Relaxed crystal structures

La2FeVO6 (P21/c), relaxed in r2SCAN+U:
{"group": "P2_1/n", "cell": {"a": 5.531, "b": 5.547, "c": 7.954, "beta": 90.05}, "sites": [["La", "4e", 0.9944, 0.0345, 0.25], ["Fe", "2c", 0, 0.5, 0], ["V", "2b", 0.5, 0, 0], ["O", "4e", 0.0773, 0.4841, 0.2476], ["O", "4e", 0.7109, 0.2832, 0.0411], ["O", "4e", 0.7179, 0.2884, 0.4595]]}

NaNiCoVO6 (C2), relaxed in r2SCAN+U:
{"group": "C2", "cell": {"a": 10.015, "b": 8.98, "c": 5.666, "beta": 108.98}, "sites": [["Na", "2a", 0, 0.302, 0], ["Na", "2b", 0, 0.7164, 0.5], ["Ni", "2a", 0, 0.9259, 0], ["Ni", "2b", 0, 0.0873, 0.5], ["V", "4c", 0.2936, 0.1022, 0.9894], ["Co", "4c", 0.289, 0.9101, 0.485], ["O", "4c", 0.1123, 0.0939, 0.8885], ["O", "4c", 0.1033, 0.9231, 0.3772], ["O", "4c", 0.3555, 0.2764, 0.0396], ["O", "4c", 0.3635, 0.7352, 0.5493], ["O", "4c", 0.3606, 0.0117, 0.7833], ["O", "4c", 0.3617, 1.0121, 0.2731]]}

MgFeVO4 (Imma), relaxed in r2SCAN+U:
{"group": "Imma", "cell": {"a": 5.949, "b": 5.947, "c": 8.405}, "sites": [["Fe", "4a", 0, 0, 0], ["Mg", "4d", 0.25, 0.25, 0.75], ["V", "4e", 0, 0.25, 0.3706], ["O", "8h", 0, 0.5092, 0.2399], ["O", "8i", 0.2621, 0.25, 0.5029]]}

NiFeVO4 (Imma), relaxed in r2SCAN+U:
{"group": "Imma", "cell": {"a": 6.068, "b": 5.972, "c": 8.112}, "sites": [["Fe", "4a", 0, 0, 0], ["Ni", "4d", 0.25, 0.25, 0.75], ["V", "4e", 0, 0.25, 0.3758], ["O", "8h", 0, 0.5084, 0.2541], ["O", "8i", 0.2484, 0.25, 0.4946]]}

Ni2FeAlV2O8 (C2/m), relaxed in r2SCAN+U:
{"group": "I2/m", "cell": {"a": 5.894, "b": 5.863, "c": 8.315, "beta": 89.4}, "sites": [["Fe", "2a", 0, 0, 0], ["Al", "2d", 0.5, 0, 0], ["Ni", "4f", 0.25, 0.25, 0.75], ["V", "4i", 0.2481, 0, 0.3707], ["O", "4i", 0.5054, 0, 0.2303], ["O", "4i", 0.9911, 0, 0.2409], ["O", "8j", 0.238, 0.2718, 0.5014]]}

MgFeVO4 (Imma), relaxed in HSE06:
{"group": "Imma", "cell": {"a": 5.938, "b": 5.939, "c": 8.389}, "sites": [["Fe", "4a", 0, 0, 0], ["Mg", "4d", 0.25, 0.25, 0.75], ["V", "4e", 0, 0.25, 0.3697], ["O", "8h", 0, 0.5088, 0.2387], ["O", "8i", 0.2631, 0.25, 0.5023]]}
